Relaxed point defects in YNi2Si2 (I4/mmm)

Each is one defect in a periodic cell, named by the atoms that it adds and removes. Nearby atoms may have rearranged, and its site needn't be the most stable one. Unless it was free, the lattice is the bulk crystal's, which may come from another functional.

One Y vacancy (Ni24Si24Y11), relaxed in r2SCAN:
59
Lattice="-5.9196 5.9196 -4.7492 -5.9196 -5.9196 -4.7492 -3.9464 3.9464 9.4985" pbc="T T T"
Ni -9.864 0 -7.102
Si -11.838 0 -5.95
Si -7.891 -0.002 -5.961
Si -7.866 3.975 -5.97
Y -9.855 1.984 -4.729
Y -5.921 1.979 -4.748
Si -7.856 -3.981 -3.539
Si -7.89 0.002 -3.524
Si -7.861 3.978 -3.537
Ni -5.917 -3.947 -2.358
Ni -7.878 -1.993 -2.385
Ni -3.929 -1.984 -2.379
Ni -9.865 0.003 -2.375
Ni -5.914 0.001 -2.376
Ni -11.862 1.984 -2.364
Ni -7.884 1.994 -2.378
Ni -3.931 1.985 -2.375
Ni -5.922 3.946 -2.355
Ni -9.85 3.953 -2.383
Ni -7.895 5.916 -2.356
Si -5.91 -1.971 -1.217
Si -1.946 1.947 -1.223
Si -9.87 1.977 -1.226
Si -5.912 1.971 -1.211
Si -9.872 5.918 -1.212
Y -7.886 0.003 -0.022
Y -3.937 0 -0.003
Y -11.848 3.946 0.003
Y -7.9 3.943 0.022
Y -3.935 3.935 0.023
Si -5.914 -1.972 1.212
Si -9.873 1.975 1.211
Si -5.916 1.969 1.226
Si -9.875 5.917 1.217
Si -5.923 5.923 1.234
Ni -7.891 -1.97 2.356
Ni -9.864 0 2.355
Ni -5.935 -0.007 2.383
Ni -11.854 1.962 2.375
Ni -7.902 1.952 2.378
Ni -3.923 1.962 2.364
Ni -9.871 3.945 2.376
Ni -5.92 3.943 2.375
Ni -11.856 5.93 2.379
Ni -7.908 5.939 2.385
Ni -9.868 7.893 2.358
Si -7.924 -0.031 3.537
Si -7.896 3.945 3.524
Si -3.943 3.943 3.516
Si -7.93 7.927 3.539
Y -9.865 1.967 4.748
Y -5.931 1.963 4.729
Y -1.973 1.973 4.749
Y -5.931 5.931 4.727
Si -7.92 -0.029 5.97
Si -7.894 3.948 5.961
Si -3.947 3.946 5.95
Si -7.92 7.919 5.973
Ni -5.921 3.947 7.102

One Ni vacancy (Ni23Si24Y12), relaxed in r2SCAN:
59
Lattice="-5.9196 5.9196 -4.7492 -5.9196 -5.9196 -4.7492 -3.9464 3.9464 9.4985" pbc="T T T"
Y -11.835 0.005 -9.468
Ni -9.831 -0.032 -7.121
Si -7.871 -0.005 -5.962
Si -11.842 0.06 -6.042
Si -7.871 3.951 -5.962
Si -7.89 -3.947 -5.918
Y -9.877 1.974 -4.786
Y -5.916 -1.982 -4.715
Si -11.841 0.011 -3.573
Si -7.836 -3.948 -3.455
Si -7.893 0.017 -3.539
Si -7.898 3.93 -3.535
Ni -7.925 -1.938 -2.374
Ni -3.912 -1.939 -2.372
Ni -9.873 -0.003 -2.392
Ni -5.918 -0.015 -2.38
Ni -11.816 1.971 -2.379
Ni -7.888 1.971 -2.373
Ni -3.941 1.975 -2.364
Ni -9.882 3.948 -2.39
Ni -5.919 3.959 -2.379
Ni -7.928 5.886 -2.373
Si -5.921 -2.033 -1.286
Si -13.801 1.976 -1.224
Si -9.862 1.973 -1.214
Si -5.919 1.972 -1.218
Si -9.888 5.915 -1.216
Y -7.89 -3.946 -0.03
Y -11.838 0.002 -0.003
Y -7.892 -0.003 -0.013
Y -3.952 0 0.001
Y -11.845 3.949 0.016
Y -7.891 3.948 -0.01
Y -3.95 3.945 0.002
Si -5.93 -1.981 1.184
Si -9.865 1.971 1.217
Si -5.924 1.974 1.221
Si -9.869 5.921 1.218
Ni -7.889 -1.964 2.373
Ni -9.89 0 2.379
Ni -5.939 -0.004 2.375
Ni -11.843 1.964 2.389
Ni -7.898 1.958 2.387
Ni -3.943 1.973 2.378
Ni -9.857 3.946 2.373
Ni -5.923 3.956 2.367
Ni -11.856 5.918 2.38
Ni -7.882 5.923 2.355
Ni -9.851 7.893 2.373
Si -7.892 3.947 3.528
Si -3.965 3.95 3.535
Si -7.912 -0.006 3.561
Y -9.86 5.922 4.744
Y -5.924 1.969 4.764
Si -7.954 0.001 6.04
Si -3.945 3.947 5.969
Si -7.885 3.963 5.963
Si -7.887 7.878 5.962
Ni -5.92 3.955 7.141

One Si vacancy (Ni24Si23Y12), relaxed in r2SCAN:
59
Lattice="-5.9196 5.9196 -4.7492 -5.9196 -5.9196 -4.7492 -3.9464 3.9464 9.4985" pbc="T T T"
Ni -9.873 0 -7.136
Si -7.892 -3.943 -5.961
Si -7.916 0 -5.961
Si -7.896 3.945 -5.959
Y -13.786 1.948 -4.762
Y -9.89 1.951 -4.76
Y -5.921 -1.975 -4.738
Y -5.925 1.975 -4.735
Si -7.897 0 -3.522
Si -7.887 3.953 -3.531
Ni -5.923 -3.955 -2.388
Ni -7.89 -1.984 -2.376
Ni -3.946 -1.985 -2.374
Ni -9.867 0.001 -2.364
Ni -5.922 0 -2.365
Ni -11.836 1.979 -2.365
Ni -7.887 1.986 -2.374
Ni -3.943 1.987 -2.373
Ni -9.857 3.953 -2.378
Ni -5.921 3.953 -2.389
Ni -7.885 5.921 -2.389
Si -5.919 -1.991 -1.222
Si -9.862 1.979 -1.213
Si -5.917 1.991 -1.219
Si -9.843 5.919 -1.216
Y -7.89 0 0.003
Y -3.942 0.001 0.006
Y -0.003 0.001 -0.003
Y -11.843 3.948 0.007
Y -7.867 3.971 -0.014
Y -3.97 3.969 -0.009
Si -9.862 -1.975 1.219
Si -5.914 -1.975 1.218
Si -9.866 1.979 1.221
Si -5.92 1.974 1.219
Si -1.969 1.968 1.219
Si -9.869 5.918 1.221
Si -5.924 5.92 1.274
Ni -7.885 -1.969 2.368
Ni -9.859 0.006 2.377
Ni -5.901 -0.001 2.38
Ni -11.852 1.977 2.375
Ni -7.895 1.97 2.371
Ni -3.94 1.968 2.37
Ni -9.885 3.949 2.379
Ni -5.924 3.941 2.385
Ni -11.853 5.916 2.379
Ni -7.905 5.918 2.385
Ni -9.869 7.888 2.371
Si -7.886 0.001 3.537
Si -7.903 3.944 3.537
Si -3.945 3.942 3.535
Si -7.895 7.895 3.534
Y -5.922 1.971 4.756
Y -5.922 5.922 4.758
Si -7.902 -0.009 5.968
Si -7.893 3.947 5.977
Si -7.902 7.902 5.968
Ni -5.919 3.947 7.127
